Relaxed surfaces of ScNi3As2 (C2/m)

Miller indices refer to the conventional cell with roughly a = 15.1 Å, b = 3.7 Å, c = 9.1 Å, beta = 106.6°. A slab's termination, or an adsorbate's site, needn't be the most stable one. Unless it was free, the lattice is the bulk crystal's, which may come from another functional.

A (11-3) slab with Cl added as an adsorbate (24 As, 1 Cl, 36 Ni and 12 Sc atoms), relaxed in RPBE with the first 36 atoms held:
73
Lattice="7.9807 0 0 2.6802 13.7328 0 0 0 23.356" pbc="T T F"
As 2.283 9.587 5.98
As 1.726 4.295 6.152
As 5.605 5.307 6.263
Ni 2.182 2.057 6.73
Ni 6.233 0.043 6.806
As 0.635 0.332 6.924
Ni 7.857 5.665 6.926
Sc 3.105 6.694 6.95
Ni 8.512 10.989 6.865
Ni 2.965 11.684 6.926
Sc 7.227 2.931 6.981
Ni 8.539 8.377 6.977
As 4.455 1.514 7.095
Ni 5.998 7.446 7.095
Ni 4.29 9.537 7.092
As 6.597 9.805 7.197
Ni 3.919 3.922 7.267
Sc 5.657 12.463 7.259
Ni 1.536 4.471 8.578
As 9.289 12.327 8.597
As 8.808 6.859 8.712
Ni 4.791 0.114 9.018
Ni 7.38 0.866 9.049
As 4.603 7.986 8.952
Sc 2.169 9.587 9
Ni 5.343 2.731 9.07
Sc 6.149 5.578 9.168
Ni 7.062 8.532 9.226
Sc 2.184 1.596 9.324
Ni 7.493 11.113 9.344
Ni 3.512 12.47 9.341
Ni 5.072 10.316 9.399
As 7.831 3.185 9.639
As 3.588 4.28 9.678
Ni 2.916 6.593 9.823
As 5.736 12.66 9.972
As 5.732 1.298 10.915
Ni 8.55 7.355 11.034
As 7.896 9.665 11.16
As 3.634 10.767 11.219
Ni 6.391 3.636 11.439
Ni 7.976 1.463 11.496
Sc 9.3 12.376 11.525
Ni 3.964 2.844 11.55
Ni 4.411 5.454 11.589
Sc 5.321 8.363 11.694
Ni 6.106 11.156 11.735
Ni 3.997 0.089 11.842
Sc 1.322 4.323 11.882
As 6.869 5.957 11.897
Ni 4.126 13.073 11.869
As 2.648 7.086 12.144
As 2.178 1.618 12.299
Ni 1.949 9.489 12.285
As 4.836 4.176 13.566
Ni 7.537 9.958 13.564
Sc 5.726 1.479 13.719
Ni 5.455 6.504 13.744
As 6.973 12.311 13.659
Ni 7.144 4.411 13.764
Ni 0.469 2.264 13.912
Ni 2.905 5.55 13.862
Sc 8.346 7.208 13.927
Ni 3.602 8.278 13.924
Sc 4.215 10.999 13.886
As 2.821 13.608 13.928
Ni 2.578 0.15 14.145
Ni 2.976 2.919 14.119
Ni 9.266 11.85 14.098
As 5.846 8.62 14.617
As 9.723 9.617 14.711
As 1.173 4.36 14.863
Cl 4.034 1.398 15.67

A (11-3) slab with Cl added as an adsorbate (24 As, 1 Cl, 36 Ni and 12 Sc atoms), relaxed in RPBE with the first 36 atoms held:
73
Lattice="7.9807 0 0 2.6802 13.7328 0 0 0 23.356" pbc="T T F"
As 2.283 9.587 5.98
As 1.726 4.295 6.152
As 5.605 5.307 6.263
Ni 2.182 2.057 6.73
Ni 6.233 0.043 6.806
As 0.635 0.332 6.924
Ni 7.857 5.665 6.926
Sc 3.105 6.694 6.95
Ni 8.512 10.989 6.865
Ni 2.965 11.684 6.926
Sc 7.227 2.931 6.981
Ni 8.539 8.377 6.977
As 4.455 1.514 7.095
Ni 5.998 7.446 7.095
Ni 4.29 9.537 7.092
As 6.597 9.805 7.197
Ni 3.919 3.922 7.267
Sc 5.657 12.463 7.259
Ni 1.536 4.471 8.578
As 9.289 12.327 8.597
As 8.808 6.859 8.712
Ni 4.791 0.114 9.018
Ni 7.38 0.866 9.049
As 4.603 7.986 8.952
Sc 2.169 9.587 9
Ni 5.343 2.731 9.07
Sc 6.149 5.578 9.168
Ni 7.062 8.532 9.226
Sc 2.184 1.596 9.324
Ni 7.493 11.113 9.344
Ni 3.512 12.47 9.341
Ni 5.072 10.316 9.399
As 7.831 3.185 9.639
As 3.588 4.28 9.678
Ni 2.916 6.593 9.823
As 5.736 12.66 9.972
As 5.709 1.303 10.877
Ni 8.543 7.367 11.031
As 7.868 9.678 11.181
As 3.65 10.761 11.248
Sc 9.297 12.372 11.447
Ni 7.942 1.432 11.521
Ni 3.951 2.838 11.533
Ni 6.394 3.636 11.458
Ni 4.383 5.412 11.638
Sc 5.3 8.378 11.688
Ni 6.097 11.202 11.797
Ni 4.13 13.055 11.82
Ni 3.971 0.137 11.855
Sc 1.307 4.361 11.862
As 6.846 5.976 11.89
As 2.64 7.113 12.137
Ni 1.936 9.524 12.299
As 2.175 1.608 12.355
Sc 5.781 1.595 13.574
Ni 7.534 10.018 13.598
As 7.147 12.443 13.613
As 4.832 4.202 13.702
As 2.733 13.699 13.714
Ni 7.13 4.466 13.773
Ni 5.45 6.526 13.753
Ni 0.474 2.353 13.894
Ni 2.893 5.638 13.903
Sc 8.338 7.252 13.915
Ni 3.597 8.286 13.934
Ni 2.909 3.053 13.989
Ni 9.346 11.828 14.041
Sc 4.223 11.052 14.065
Ni 5.175 13.72 14.131
As 5.847 8.646 14.595
As 9.729 9.618 14.732
As 1.155 4.419 14.888
Cl 4.867 12.429 16.05

A (11-3) slab with OH added as an adsorbate (24 As, 1 H, 36 Ni, 1 O and 12 Sc atoms), relaxed in RPBE with the first 36 atoms held:
74
Lattice="7.9807 0 0 2.6802 13.7328 0 0 0 23.356" pbc="T T F"
As 2.283 9.587 5.98
As 1.726 4.295 6.152
As 5.605 5.307 6.263
Ni 2.182 2.057 6.73
Ni 6.233 0.043 6.806
As 0.635 0.332 6.924
Ni 7.857 5.665 6.926
Sc 3.105 6.694 6.95
Ni 8.512 10.989 6.865
Ni 2.965 11.684 6.926
Sc 7.227 2.931 6.981
Ni 8.539 8.377 6.977
As 4.455 1.514 7.095
Ni 5.998 7.446 7.095
Ni 4.29 9.537 7.092
As 6.597 9.805 7.197
Ni 3.919 3.922 7.267
Sc 5.657 12.463 7.259
Ni 1.536 4.471 8.578
As 9.289 12.327 8.597
As 8.808 6.859 8.712
Ni 4.791 0.114 9.018
Ni 7.38 0.866 9.049
As 4.603 7.986 8.952
Sc 2.169 9.587 9
Ni 5.343 2.731 9.07
Sc 6.149 5.578 9.168
Ni 7.062 8.532 9.226
Sc 2.184 1.596 9.324
Ni 7.493 11.113 9.344
Ni 3.512 12.47 9.341
Ni 5.072 10.316 9.399
As 7.831 3.185 9.639
As 3.588 4.28 9.678
Ni 2.916 6.593 9.823
As 5.736 12.66 9.972
As 5.731 1.305 10.942
Ni 8.555 7.367 11.03
As 7.882 9.671 11.172
As 3.628 10.76 11.212
Ni 6.39 3.65 11.443
Ni 7.969 1.485 11.487
Ni 3.974 2.843 11.525
Sc 9.275 12.367 11.527
Ni 4.398 5.436 11.61
Sc 5.317 8.377 11.689
Ni 3.999 0.093 11.849
Ni 6.117 11.199 11.765
Ni 4.078 13.078 11.777
Sc 1.31 4.367 11.853
As 6.858 5.98 11.882
As 2.653 7.104 12.138
As 2.181 1.614 12.263
Ni 1.942 9.497 12.291
As 4.863 4.165 13.596
Ni 7.537 9.996 13.581
Ni 7.171 4.46 13.748
Ni 5.457 6.514 13.743
As 6.989 12.374 13.737
Ni 0.507 2.288 13.888
Ni 2.924 5.593 13.878
Sc 8.35 7.239 13.912
Ni 3.603 8.282 13.93
Sc 4.224 11.016 13.87
As 2.832 13.611 13.861
Ni 2.524 0.111 14.019
Sc 5.69 1.418 14.015
Ni 2.919 3.014 13.958
Ni 9.288 11.848 14.086
As 5.85 8.636 14.606
As 9.731 9.628 14.72
As 1.186 4.384 14.869
O 5.462 1.452 15.858
H 5.236 1.563 16.787

A (11-3) slab with OH added as an adsorbate (24 As, 1 H, 36 Ni, 1 O and 12 Sc atoms), relaxed in RPBE with the first 36 atoms held:
74
Lattice="7.9807 0 0 2.6802 13.7328 0 0 0 23.356" pbc="T T F"
As 2.283 9.587 5.98
As 1.726 4.295 6.152
As 5.605 5.307 6.263
Ni 2.182 2.057 6.73
Ni 6.233 0.043 6.806
As 0.635 0.332 6.924
Ni 7.857 5.665 6.926
Sc 3.105 6.694 6.95
Ni 8.512 10.989 6.865
Ni 2.965 11.684 6.926
Sc 7.227 2.931 6.981
Ni 8.539 8.377 6.977
As 4.455 1.514 7.095
Ni 5.998 7.446 7.095
Ni 4.29 9.537 7.092
As 6.597 9.805 7.197
Ni 3.919 3.922 7.267
Sc 5.657 12.463 7.259
Ni 1.536 4.471 8.578
As 9.289 12.327 8.597
As 8.808 6.859 8.712
Ni 4.791 0.114 9.018
Ni 7.38 0.866 9.049
As 4.603 7.986 8.952
Sc 2.169 9.587 9
Ni 5.343 2.731 9.07
Sc 6.149 5.578 9.168
Ni 7.062 8.532 9.226
Sc 2.184 1.596 9.324
Ni 7.493 11.113 9.344
Ni 3.512 12.47 9.341
Ni 5.072 10.316 9.399
As 7.831 3.185 9.639
As 3.588 4.28 9.678
Ni 2.916 6.593 9.823
As 5.736 12.66 9.972
As 5.729 1.297 10.924
Ni 8.558 7.361 11.029
As 7.89 9.667 11.163
As 3.627 10.762 11.209
Ni 6.386 3.651 11.431
Ni 7.972 1.498 11.498
Sc 9.277 12.364 11.526
Ni 3.967 2.842 11.55
Ni 4.423 5.468 11.574
Sc 5.327 8.376 11.693
Ni 6.115 11.185 11.75
Ni 4.065 13.088 11.781
Ni 3.994 0.099 11.874
Sc 1.327 4.319 11.878
As 6.883 5.964 11.893
As 2.652 7.088 12.143
As 2.183 1.616 12.332
Ni 1.947 9.482 12.287
As 4.86 4.206 13.534
Ni 7.542 9.972 13.562
Ni 5.475 6.519 13.735
As 6.981 12.333 13.722
Sc 5.689 1.473 13.814
Ni 7.174 4.415 13.762
Ni 0.491 2.258 13.927
Ni 2.925 5.554 13.861
Sc 8.354 7.216 13.922
Ni 3.613 8.28 13.922
Sc 4.197 11.009 13.867
As 2.78 13.606 13.913
Ni 5.145 13.721 14.037
Ni 3.039 2.899 14.132
Ni 9.272 11.828 14.097
As 5.856 8.632 14.613
As 9.725 9.605 14.717
As 1.217 4.327 14.858
O 4.512 1.721 15.399
H 4.615 2.191 16.24

A (11-3) slab (24 As, 36 Ni and 12 Sc atoms), relaxed in RPBE with the first 36 atoms held:
72
Lattice="7.9807 0 0 2.6802 13.7328 0 0 0 23.356" pbc="T T F"
As 2.283 9.587 5.98
As 1.726 4.295 6.152
As 5.605 5.307 6.263
Ni 2.182 2.057 6.73
Ni 6.233 0.043 6.806
As 0.635 0.332 6.924
Ni 7.857 5.665 6.926
Sc 3.105 6.694 6.95
Ni 8.512 10.989 6.865
Ni 2.965 11.684 6.926
Sc 7.227 2.931 6.981
Ni 8.539 8.377 6.977
As 4.455 1.514 7.095
Ni 5.998 7.446 7.095
Ni 4.29 9.537 7.092
As 6.597 9.805 7.197
Ni 3.919 3.922 7.267
Sc 5.657 12.463 7.259
Ni 1.536 4.471 8.578
As 9.289 12.327 8.597
As 8.808 6.859 8.712
Ni 4.791 0.114 9.018
Ni 7.38 0.866 9.049
As 4.603 7.986 8.952
Sc 2.169 9.587 9
Ni 5.343 2.731 9.07
Sc 6.149 5.578 9.168
Ni 7.062 8.532 9.226
Sc 2.184 1.596 9.324
Ni 7.493 11.113 9.344
Ni 3.512 12.47 9.341
Ni 5.072 10.316 9.399
As 7.831 3.185 9.639
As 3.588 4.28 9.678
Ni 2.916 6.593 9.823
As 5.736 12.66 9.972
As 5.728 1.291 10.885
Ni 8.549 7.358 11.033
As 7.876 9.67 11.18
As 3.634 10.764 11.219
Ni 7.951 1.477 11.517
Ni 3.971 2.837 11.515
Ni 6.392 3.633 11.457
Sc 9.282 12.355 11.533
Ni 4.402 5.417 11.63
Sc 5.314 8.373 11.688
Ni 3.994 0.104 11.838
Ni 6.125 11.22 11.787
Ni 4.086 13.083 11.806
Sc 1.316 4.365 11.856
As 6.86 5.964 11.902
As 2.656 7.092 12.143
As 2.174 1.623 12.262
Ni 1.947 9.481 12.279
Sc 5.806 1.489 13.597
Ni 7.546 10.029 13.591
As 4.866 4.148 13.663
Ni 7.173 4.415 13.763
Ni 5.467 6.505 13.761
As 7.012 12.437 13.763
Ni 0.517 2.271 13.93
Ni 2.924 5.577 13.881
Sc 8.359 7.258 13.905
Ni 3.608 8.286 13.929
Sc 4.238 11.022 13.875
As 2.848 13.621 13.93
Ni 2.55 0.168 14.048
Ni 2.95 2.966 13.989
Ni 9.285 11.892 14.124
As 5.86 8.643 14.592
As 9.74 9.655 14.706
As 1.199 4.367 14.877
